Relaxed point defects in ThN (Fm-3m)

Each is one defect in a periodic cell, named by the atoms that it adds and removes. Nearby atoms may have rearranged, and its site needn't be the most stable one. Unless it was free, the lattice is the bulk crystal's, which may come from another functional.

One N vacancy (N26Th27), relaxed in r2SCAN:
53
Lattice="-7.7538 0 7.7538 0 -7.7538 7.7538 15.5077 15.5077 -15.5077" pbc="T T T"
N 12.929 12.929 -12.923
Th 10.338 10.338 -10.295
N 12.929 10.338 -10.333
N 10.338 12.929 -10.333
Th 12.92 12.92 -10.342
N 7.756 7.756 -7.752
N 12.921 7.756 -7.752
N 7.756 12.921 -7.752
N 10.338 10.338 -7.747
Th 5.176 5.176 -5.169
N 7.748 5.175 -5.169
Th 10.338 5.213 -5.169
N 5.175 7.748 -5.169
Th 7.747 7.747 -5.169
N 10.338 7.76 -5.169
Th 5.213 10.338 -5.169
N 7.76 10.338 -5.169
Th 5.176 2.585 -2.578
N 7.748 2.585 -2.579
Th 2.585 5.176 -2.578
N 5.167 5.167 -2.586
Th 7.757 5.166 -2.588
N 2.585 7.748 -2.579
Th 5.166 7.757 -2.588
N 7.756 7.756 -2.586
Th 0.004 0.004 0.004
Th 5.166 0.004 0.004
Th 2.585 2.585 -0.043
N 5.175 2.585 -0.006
Th 7.747 2.585 -0.007
Th 0.004 5.166 0.004
N 2.585 5.175 -0.006
Th 5.166 5.166 0.004
Th 2.585 7.747 -0.007
Th -0.007 -2.578 2.585
Th -2.578 -0.007 2.585
N -0.006 -0.006 2.585
Th 2.585 -0.043 2.585
Th -0.043 2.585 2.585
Th -0.007 -5.169 5.176
N 0.002 -2.586 5.167
Th -5.169 -0.007 5.176
N -2.586 0.002 5.167
Th 0.004 0.004 5.166
Th -2.578 -5.169 7.747
N -0.006 -5.169 7.748
Th -5.169 -2.578 7.747
N -5.169 -0.006 7.748
N -2.586 -2.586 7.756
Th -5.169 -5.169 10.338
N -2.591 -5.169 10.338
N -5.169 -2.591 10.338
N -5.169 -5.169 12.917
